Relaxed crystal structures

CsAl(CN2)2 (I-42d), relaxed in r2SCAN:
{"group": "I-42d", "cell": {"a": 6.345, "c": 17.371}, "sites": [["Al", "4a", 0, 0, 0], ["Cs", "4b", 0, 0, 0.5], ["C", "8d", 0.1535, 0.25, 0.125], ["N", "16e", 0.1629, 0.1693, 0.0615]]}

CsAl(CN2)2 (Fdd2), no spin, relaxed in r2SCAN:
{"group": "Fdd2", "cell": {"a": 7.509, "b": 9.982, "c": 17.488}, "sites": [["Cs", "8a", 0, 0, 0], ["Al", "8a", 0, 0, 0.4348], ["C", "16b", 0.0346, 0.1897, 0.5605], ["N", "16b", 0.0132, 0.1477, 0.4961], ["N", "16b", 0.0515, 0.2422, 0.6233]]}

CsAl(CN2)2 (Fdd2), relaxed in r2SCAN:
{"group": "Fdd2", "cell": {"a": 7.508, "b": 9.984, "c": 17.486}, "sites": [["Cs", "8a", 0, 0, 0], ["Al", "8a", 0, 0, 0.4348], ["C", "16b", 0.0345, 0.1897, 0.5604], ["N", "16b", 0.0131, 0.1477, 0.4961], ["N", "16b", 0.0514, 0.2423, 0.6233]]}

CsAl(CN2)2 (P4122), relaxed in r2SCAN:
{"group": "P4_122", "cell": {"a": 8.365, "c": 16.803}, "sites": [["Cs", "4c", 0.8555, 0.8555, 0.375], ["Cs", "4c", 0.3084, 0.3084, 0.375], ["Al", "8d", 0.3633, 0.1787, 0.1289], ["C", "4a", 0, 0.7874, 0], ["C", "4b", 0.5, 1.0292, 0], ["C", "8d", 0.5933, 0.2755, 0.2525], ["N", "8d", 0.4981, 0.2799, 0.198], ["N", "8d", 0.2083, 0.0774, 0.1886], ["N", "8d", -0.0265, 0.5269, 0.1787], ["N", "8d", 0.6867, 0.7313, 0.1922]]}

Sr3AlO4Cl (P4/ncc), no spin, relaxed in r2SCAN:
{"group": "P4/ncc", "origin": 2, "cell": {"a": 7.29, "c": 11.303}, "sites": [["Sr", "8f", 0.4147, 0.5853, 0.25], ["Sr", "4c", 0.25, 0.25, 0.0436], ["Al", "4b", 0.75, 0.25, 0], ["Cl", "4c", 0.25, 0.25, 0.3023], ["O", "16g", 0.4197, 0.8357, 0.3971]]}

Cs3AlCH2Te2 (Pbca), relaxed in r2SCAN:
{"group": "Pbca", "cell": {"a": 11.154, "b": 14.539, "c": 14.419}, "sites": [["Cs", "8c", 0.3364, 0.9486, 0.1721], ["Cs", "8c", 0.9864, 0.3124, 0.9178], ["Cs", "8c", 0.8192, 0.207, 0.1368], ["Te", "8c", 0.149, 0.1894, 0.1312], ["Te", "8c", 0.3049, 0.0324, 0.9126], ["Al", "8c", 0.1014, 0.0533, 0.009], ["C", "8c", 0.0501, 0.9321, 0.0666], ["H", "8c", 0.0361, 0.9327, 0.142], ["H", "8c", 0.1138, 0.8763, 0.0524]]}

Cs2Al2CH2Te3 (P2/c), relaxed in r2SCAN:
{"group": "P2/c", "cell": {"a": 11.761, "b": 11.746, "c": 17.751, "beta": 99.52}, "sites": [["Cs", "4g", 0.5384, 0.1876, 0.3965], ["Cs", "4g", 0.0398, 0.6838, 0.4028], ["Cs", "4g", 0.2925, 0.434, 0.4017], ["Cs", "4g", 0.7804, 0.946, 0.4033], ["Al", "4g", 0.1218, 0.0539, 0.3199], ["Al", "4g", 0.9127, 0.3208, 0.3196], ["Al", "4g", 0.6501, 0.5829, 0.3203], ["Al", "4g", 0.3833, 0.7923, 0.3186], ["Te", "4g", 0.0421, 0.1875, 0.4201], ["Te", "4g", 0.5406, 0.6883, 0.4194], ["Te", "4g", 0.2505, 0.1881, 0.2508], ["Te", "2f", 0.5, 0.9389, 0.25], ["Te", "2f", 0.5, 0.4368, 0.25], ["Te", "4g", 0.2704, 0.9174, 0.4081], ["Te", "4g", 0.8075, 0.4553, 0.4092], ["C", "2e", 0, 0.4043, 0.25], ["C", "2e", 0, 0.9711, 0.25], ["C", "4g", 0.7169, 0.6877, 0.2514], ["H", "4g", 0.0626, 0.462, 0.2838], ["H", "4g", 0.9543, 0.9134, 0.2839], ["H", "4g", 0.7824, 0.7419, 0.2859], ["H", "4g", 0.767, 0.6342, 0.2177]]}

RbNaAl2(CN2)4 (P21212), relaxed in r2SCAN:
{"group": "P2_12_12", "cell": {"a": 5.619, "b": 8.882, "c": 15.415}, "sites": [["Rb", "2a", 0, 0, 0.1748], ["Rb", "2b", 0, 0.5, 0.4266], ["Na", "2a", 0, 0, 0.6985], ["Na", "2b", 0, 0.5, 0.9474], ["Al", "2a", 0, 0, 0.9232], ["Al", "2a", 0, 0, 0.4243], ["Al", "2b", 0, 0.5, 0.1734], ["Al", "2b", 0, 0.5, 0.6759], ["N", "4c", 0.3121, 0.1161, 0.9193], ["N", "4c", 0.3122, 0.1178, 0.4105], ["N", "4c", 0.8123, 0.1131, 0.8326], ["N", "4c", 0.8121, 0.1196, 0.3362], ["N", "4c", 0.412, 0.1398, 0.2269], ["N", "4c", 0.3744, 0.1376, 0.735], ["N", "4c", 0.8698, 0.1362, 0.0148], ["N", "4c", 0.9157, 0.1426, 0.521], ["C", "4c", 0.3445, 0.2411, 0.9533], ["C", "4c", 0.3672, 0.2395, 0.4453], ["C", "4c", 0.8644, 0.2383, 0.8016], ["C", "4c", 0.8476, 0.2424, 0.3002]]}

BaAl2(CN2)4 (P21212), relaxed in r2SCAN:
{"group": "P2_12_12", "cell": {"a": 5.516, "b": 8.809, "c": 15.715}, "sites": [["Ba", "2a", 0, 0, 0.1604], ["Ba", "2b", 0, 0.5, 0.4148], ["Al", "2a", 0, 0, 0.9227], ["Al", "2a", 0, 0, 0.4203], ["Al", "2b", 0, 0.5, 0.168], ["Al", "2b", 0, 0.5, 0.6768], ["N", "4c", 0.3098, 0.1193, 0.9148], ["N", "4c", 0.3184, 0.1152, 0.4171], ["N", "4c", 0.8109, 0.1172, 0.8334], ["N", "4c", 0.8144, 0.1153, 0.3337], ["N", "4c", 0.3885, 0.1406, 0.2363], ["N", "4c", 0.3835, 0.1397, 0.7352], ["N", "4c", 0.8817, 0.1401, 0.0125], ["N", "4c", 0.8965, 0.1411, 0.5143], ["C", "4c", 0.3494, 0.2381, 0.9546], ["C", "4c", 0.3637, 0.2389, 0.4508], ["C", "4c", 0.8583, 0.2366, 0.7966], ["C", "4c", 0.8501, 0.2399, 0.2981]]}

NaTlAl2(CN2)4 (P21212), relaxed in r2SCAN:
{"group": "P2_12_12", "cell": {"a": 5.6, "b": 8.948, "c": 15.219}, "sites": [["Tl", "2a", 0, 0, 0.1751], ["Tl", "2b", 0, 0.5, 0.4275], ["Na", "2a", 0, 0, 0.6913], ["Na", "2b", 0, 0.5, 0.9404], ["Al", "2a", 0, 0, 0.9238], ["Al", "2a", 0, 0, 0.4246], ["Al", "2b", 0, 0.5, 0.173], ["Al", "2b", 0, 0.5, 0.6771], ["N", "4c", 0.313, 0.1144, 0.9203], ["N", "4c", 0.3137, 0.1167, 0.4125], ["N", "4c", 0.814, 0.1122, 0.8305], ["N", "4c", 0.8127, 0.1178, 0.3349], ["N", "4c", 0.406, 0.139, 0.2262], ["N", "4c", 0.373, 0.1386, 0.7346], ["N", "4c", 0.8698, 0.1384, 0.0146], ["N", "4c", 0.9093, 0.1406, 0.5225], ["C", "4c", 0.345, 0.2388, 0.9542], ["C", "4c", 0.3656, 0.2395, 0.4457], ["C", "4c", 0.8633, 0.2374, 0.8007], ["C", "4c", 0.847, 0.2412, 0.2995]]}

RbNaAl2(CN2)4 (P21212), relaxed in r2SCANh:
{"group": "P2_12_12", "cell": {"a": 5.606, "b": 8.858, "c": 15.414}, "sites": [["Rb", "2a", 0, 0, 0.1748], ["Rb", "2b", 0, 0.5, 0.4266], ["Na", "2a", 0, 0, 0.6991], ["Na", "2b", 0, 0.5, 0.9481], ["Al", "2a", 0, 0, 0.9231], ["Al", "2a", 0, 0, 0.4241], ["Al", "2b", 0, 0.5, 0.1733], ["Al", "2b", 0, 0.5, 0.6756], ["N", "4c", 0.3119, 0.1163, 0.9192], ["N", "4c", 0.3121, 0.1178, 0.4106], ["N", "4c", 0.8122, 0.1133, 0.8327], ["N", "4c", 0.8121, 0.1197, 0.3361], ["N", "4c", 0.4117, 0.1402, 0.2272], ["N", "4c", 0.3745, 0.1379, 0.735], ["N", "4c", 0.8699, 0.1364, 0.0148], ["N", "4c", 0.9154, 0.143, 0.5207], ["C", "4c", 0.3443, 0.2412, 0.9532], ["C", "4c", 0.367, 0.2394, 0.4454], ["C", "4c", 0.8643, 0.2383, 0.8016], ["C", "4c", 0.8475, 0.2423, 0.3001]]}

RbNaAl2(CN2)4 (P4122), relaxed in r2SCAN:
{"group": "P4_122", "cell": {"a": 8.151, "c": 14.708}, "sites": [["Na", "4c", 0.8699, 0.8699, 0.375], ["Rb", "4c", 0.3499, 0.3499, 0.375], ["Al", "8d", 0.3221, 0.1631, 0.1144], ["C", "4a", 0, 0.8471, 0], ["C", "4b", 0.5, -0.0162, 0], ["C", "8d", 0.5924, 0.2669, 0.224], ["N", "8d", 0.4635, 0.2868, 0.184], ["N", "8d", 0.149, 0.0962, 0.1864], ["N", "8d", 1.0181, 0.5638, 0.175], ["N", "8d", 0.722, 0.7511, 0.2355]]}

RbNaAl2(CN2)4 (P21212), relaxed in r2SCAN:
{"group": "P2_12_12", "cell": {"a": 5.6, "b": 8.79, "c": 7.887}, "sites": [["Rb", "2a", 0, 0, 0.3504], ["Na", "2b", 0, 0.5, 0.9134], ["Al", "2a", 0, 0, 0.846], ["Al", "2b", 0, 0.5, 0.347], ["N", "4c", 0.3115, 0.1187, 0.8332], ["N", "4c", 0.8125, 0.117, 0.6747], ["N", "4c", 0.4093, 0.1446, 0.4692], ["N", "4c", 0.8705, 0.1342, 0.0307], ["C", "4c", 0.3447, 0.2435, 0.903], ["C", "4c", 0.8649, 0.2383, 0.6021]]}
